Relaxed structures: Ba2AuO2Br

One point defect at a time was put into Ba2AuO2Br: Br vacancy; Au-on-Br antisite. The perfect cell has 24 atoms. Its lattice was held, and the atoms relaxed.

A neutral Br vacancy in Ba2AuO2Br (R-3m), 24-atom cell, spin-polarized, relaxed in HSE06:
{"group": "R-3m", "cell": {"a": 8.646, "c": 30.201}, "sites": [["Au", "3b", 0, 0, 0.5], ["Au", "9d", 0, 0.5, 0.5], ["Ba", "6c", 0, 0, 0.2534], ["Ba", "18h", 0.0003, 0.5001, 0.7462], ["Br", "9e", 0, 0.5, 0], ["O", "6c", 0, 0, 0.4337], ["O", "18h", 0.0007, 0.5003, 0.5663]]}

A neutral Br vacancy in Ba2AuO2Br (R-3m), 24-atom cell, spin-polarized, relaxed in PBEsol:
{"group": "R-3m", "cell": {"a": 8.587, "c": 29.539}, "sites": [["Au", "3b", 0, 0, 0.5], ["Au", "9d", 0, 0.5, 0.5], ["Ba", "6c", 0, 0, 0.2535], ["Ba", "18h", 0.0011, 0.5005, 0.2534], ["Br", "9e", 0, 0.5, 0], ["O", "6c", 0, 0, 0.4326], ["O", "18h", 0.0013, 0.5006, 0.5675]]}

A neutral Br vacancy in Ba2AuO2Br (R-3m), 24-atom cell, spin-polarized, relaxed in r2SCAN:
{"group": "R-3m", "cell": {"a": 8.681, "c": 29.905}, "sites": [["Au", "3b", 0, 0, 0.5], ["Au", "9d", 0, 0.5, 0.5], ["Ba", "6c", 0, 0, 0.2533], ["Ba", "18h", 0.0003, 0.5001, 0.7462], ["Br", "9e", 0, 0.5, 0], ["O", "6c", 0, 0, 0.433], ["O", "18h", 0.0006, 0.5003, 0.567]]}

A neutral Au-on-Br antisite in Ba2AuO2Br (R-3m), 24-atom cell, relaxed in HSE06:
{"group": "R-3m", "cell": {"a": 8.646, "c": 30.201}, "sites": [["Au", "3a", 0, 0, 0], ["Au", "3b", 0, 0, 0.5], ["Au", "9d", 0, 0.5, 0.5], ["Ba", "6c", 0, 0, 0.2537], ["Ba", "18h", 0.0004, 0.5002, 0.2532], ["Br", "9e", 0, 0.5, 0], ["O", "6c", 0, 0, 0.4339], ["O", "18h", 0.0003, 0.5001, 0.4338]]}

A neutral Au-on-Br antisite in Ba2AuO2Br (R-3m), 24-atom cell, relaxed in PBEsol:
{"group": "R-3m", "cell": {"a": 8.587, "c": 29.539}, "sites": [["Au", "3a", 0, 0, 0], ["Au", "3b", 0, 0, 0.5], ["Au", "9d", 0, 0.5, 0.5], ["Ba", "6c", 0, 0, 0.254], ["Ba", "18h", 0, 0.5, 0.2539], ["Br", "9e", 0, 0.5, 0], ["O", "6c", 0, 0, 0.4327], ["O", "18h", 0.0002, 0.5001, 0.4326]]}

A neutral Au-on-Br antisite in Ba2AuO2Br (R-3m), 24-atom cell, relaxed in r2SCAN:
{"group": "R-3m", "cell": {"a": 8.681, "c": 29.905}, "sites": [["Au", "3a", 0, 0, 0], ["Au", "3b", 0, 0, 0.5], ["Au", "9d", 0, 0.5, 0.5], ["Ba", "6c", 0, 0, 0.2536], ["Ba", "18h", 0.0001, 0.5, 0.2534], ["Br", "9e", 0, 0.5, 0], ["O", "6c", 0, 0, 0.4331], ["O", "18h", 0.0001, 0.5001, 0.433]]}
